Relaxed point defects in MnTi3Te6 (R-3)

Each is one defect in a periodic cell, named by the atoms that it adds and removes. Nearby atoms may have rearranged, and its site needn't be the most stable one. Unless it was free, the lattice is the bulk crystal's, which may come from another functional.

One interstitial H atom (HMn4Te24Ti12, net moment 12.6 μB), relaxed in r2SCAN with the lattice free:
41
Lattice="6.7625 3.9034 -6.7224 -0.0231 7.8004 6.6948 6.7238 -3.9078 6.6801" pbc="T T T"
Ti 6.556 3.528 -3.353
H 5.636 1.917 -2.878
Te 7.811 5.769 -1.813
Te 7.998 1.97 -1.587
Te 4.493 3.925 -1.569
Mn 10.009 5.863 -0.059
Mn 3.36 5.915 0.084
Te 5.578 9.663 1.29
Te 9.047 -0.068 1.748
Te 12.365 1.896 1.735
Te 5.593 1.956 1.658
Te 2.235 3.834 1.682
Te 8.959 3.835 1.652
Te 5.662 5.894 1.72
Te 8.922 7.833 1.694
Te 2.217 -0.02 1.777
Ti 6.661 -0.042 3.308
Ti 10.095 1.919 3.329
Ti 6.741 3.887 3.342
Ti 3.379 5.801 3.3
Ti 10.1 5.821 3.264
Ti 3.421 1.958 3.412
Ti 0.02 3.95 3.355
Ti 6.552 8.094 3.365
Ti 3.765 9.712 3.374
Te 7.955 -1.95 4.886
Te 11.24 3.914 4.943
Te 7.851 5.874 4.904
Te 4.524 -0.05 5.047
Te 7.82 1.929 4.99
Te 4.517 3.924 5.042
Te 1.162 5.792 5.028
Te 11.188 7.778 4.962
Te 4.406 7.7 5.136
Mn 6.798 -3.803 6.617
Mn 6.788 7.753 6.714
Te 5.616 1.926 8.33
Te 8.983 3.942 8.438
Te 5.577 5.764 8.362
Ti 3.373 5.853 10.014
Ti 6.688 3.819 10.073
